Relaxed surfaces of As2Se3 (P21/c)

Miller indices refer to the conventional cell with roughly a = 4.3 Å, b = 9.9 Å, c = 12.8 Å, beta = 109.1°. A slab's termination, or an adsorbate's site, needn't be the most stable one. Unless it was free, the lattice is the bulk crystal's, which may come from another functional.

A (010) slab (16 As and 24 Se atoms), relaxed in r2SCAN+rVV10:
40
Lattice="4.3268 0 0 -0.1113 12.085 0 0 0 32.0742" pbc="T T F"
Se 2.22 10.212 6.991
Se 2.29 4.893 7.172
As 3.726 11.922 7.804
As 3.826 3.196 7.977
Se 0.227 7.525 8.047
Se 2.437 1.476 8.995
As 1.621 9.232 9.094
As 1.62 5.918 9.224
Se 0.06 10.914 9.866
Se 0.12 4.185 10.072
Se 4.125 7.9 11.95
Se 4.177 1.18 12.23
As 2.622 6.176 12.784
As 2.611 2.85 13.006
Se 1.792 10.615 13.063
Se 4.012 4.574 14.012
As 0.392 8.888 14.068
As 0.508 0.137 14.281
Se 1.959 7.213 14.836
Se 2.013 1.859 15.121
Se 2.202 10.226 16.953
Se 2.256 4.872 17.239
As 3.707 11.948 17.794
As 3.823 3.197 18.006
Se 0.203 7.511 18.063
Se 2.424 1.47 19.011
As 1.604 9.235 19.068
As 1.593 5.909 19.29
Se 0.039 10.905 19.844
Se 0.09 4.185 20.124
Se 4.096 7.9 22.002
Se 4.155 1.171 22.208
As 2.595 6.167 22.85
As 2.594 2.853 22.98
Se 1.778 10.609 23.079
Se 3.989 4.56 24.027
As 0.39 8.889 24.097
As 0.49 0.163 24.27
Se 1.925 7.192 24.903
Se 1.995 1.873 25.083
